Relaxed crystal structures

Zn2Hf4N3 (P63/mmc), relaxed in r2SCAN:
{"group": "P6_3/mmc", "cell": {"a": 3.181, "c": 28.329}, "sites": [["Zn", "4f", "1/3", "2/3", 0.0323], ["Hf", "4f", "2/3", "1/3", 0.1096], ["N", "4e", 0, 0, 0.1553], ["Hf", "4f", "1/3", "2/3", 0.1991], ["N", "2d", "2/3", "1/3", 0.25]]}

Hf2ZnGa3 (Cmmm), relaxed in r2SCAN:
{"group": "Cmmm", "cell": {"a": 12.615, "b": 4, "c": 4.044}, "sites": [["Hf", "4g", 0.346, 0, 0], ["Ga", "4h", 0.1745, 0, 0.5], ["Ga", "2c", 0.5, 0, 0.5], ["Zn", "2a", 0, 0, 0]]}

Hf2ZnSb3 (P-4m2), relaxed in r2SCAN:
{"group": "P-4m2", "cell": {"a": 3.93, "c": 8.585}, "sites": [["Zn", "1a", 0, 0, 0], ["Sb", "1b", 0.5, 0.5, 0], ["Hf", "2g", 0, 0.5, 0.2653], ["Sb", "2g", 0, 0.5, 0.6244]]}

Hf2ZnGeSb2 (P-4m2), relaxed in r2SCAN:
{"group": "P-4m2", "cell": {"a": 3.863, "c": 8.444}, "sites": [["Zn", "1a", 0, 0, 0], ["Ge", "1b", 0.5, 0.5, 0], ["Hf", "2g", 0, 0.5, 0.2578], ["Sb", "2g", 0, 0.5, 0.6268]]}

Hf2ZnSnSb2 (P-4m2), relaxed in r2SCAN:
{"group": "P-4m2", "cell": {"a": 3.933, "c": 8.627}, "sites": [["Zn", "1a", 0, 0, 0], ["Sn", "1b", 0.5, 0.5, 0], ["Hf", "2g", 0, 0.5, 0.2698], ["Sb", "2g", 0, 0.5, 0.6278]]}

HfZnGe (I4/mmm), relaxed in r2SCAN:
{"group": "I4/mmm", "cell": {"a": 3.855, "c": 13.664}, "sites": [["Zn", "4c", 0, 0.5, 0], ["Ge", "4e", 0, 0, 0.1411], ["Hf", "4e", 0, 0, 0.3366]]}

Hf2ZnGaGe2 (Immm), relaxed in r2SCAN:
{"group": "Immm", "cell": {"a": 3.888, "b": 3.991, "c": 13.479}, "sites": [["Zn", "2b", 0, 0.5, 0.5], ["Ga", "2d", 0.5, 0, 0.5], ["Ge", "4i", 0, 0, 0.1479], ["Hf", "4i", 0, 0, 0.3456]]}

Hf2CuGaGe2 (Immm), relaxed in r2SCAN:
{"group": "Immm", "cell": {"a": 3.811, "b": 3.892, "c": 13.466}, "sites": [["Cu", "2b", 0, 0.5, 0.5], ["Ga", "2d", 0.5, 0, 0.5], ["Ge", "4i", 0, 0, 0.1398], ["Hf", "4i", 0, 0, 0.3377]]}

HfZnSi (I4/mmm), relaxed in LDA:
{"group": "I4/mmm", "cell": {"a": 3.72, "c": 13.293}, "sites": [["Zn", "4c", 0, 0.5, 0], ["Si", "4e", 0, 0, 0.1343], ["Hf", "4e", 0, 0, 0.3306]]}

Hf2ZnSbAs2 (P-4m2), relaxed in LDA:
{"group": "P-4m2", "cell": {"a": 3.716, "c": 8.11}, "sites": [["Zn", "1a", 0, 0, 0], ["Sb", "1b", 0.5, 0.5, 0], ["Hf", "2g", 0, 0.5, 0.2857], ["As", "2g", 0, 0.5, 0.6287]]}

Hf2CuZnGe2 (Immm), relaxed in r2SCAN:
{"group": "Immm", "cell": {"a": 3.759, "b": 3.821, "c": 13.615}, "sites": [["Cu", "2b", 0, 0.5, 0.5], ["Zn", "2d", 0.5, 0, 0.5], ["Ge", "4i", 0, 0, 0.1328], ["Hf", "4i", 0, 0, 0.3322]]}

Hf2CuZnGe2 (Pmc21), relaxed in r2SCAN:
{"group": "Pmc2_1", "cell": {"a": 3.869, "b": 7.697, "c": 6.525}, "sites": [["Hf", "2a", 0, 0.4265, 0.02], ["Hf", "2b", 0.5, 0.0735, 0.9945], ["Cu", "2a", 0, 0.8279, 0.1727], ["Zn", "2b", 0.5, 0.6675, 0.8286], ["Ge", "2a", 0, 0.8693, 0.7907], ["Ge", "2b", 0.5, 0.6479, 0.2215]]}

Hf2CuZnGe2 (P42/mmc), relaxed in r2SCAN:
{"group": "P4_2/mmc", "cell": {"a": 3.789, "c": 13.621}, "sites": [["Cu", "2a", 0, 0, 0], ["Zn", "2b", 0.5, 0.5, 0], ["Ge", "4i", 0, 0.5, 0.1328], ["Hf", "4i", 0, 0.5, 0.3322]]}
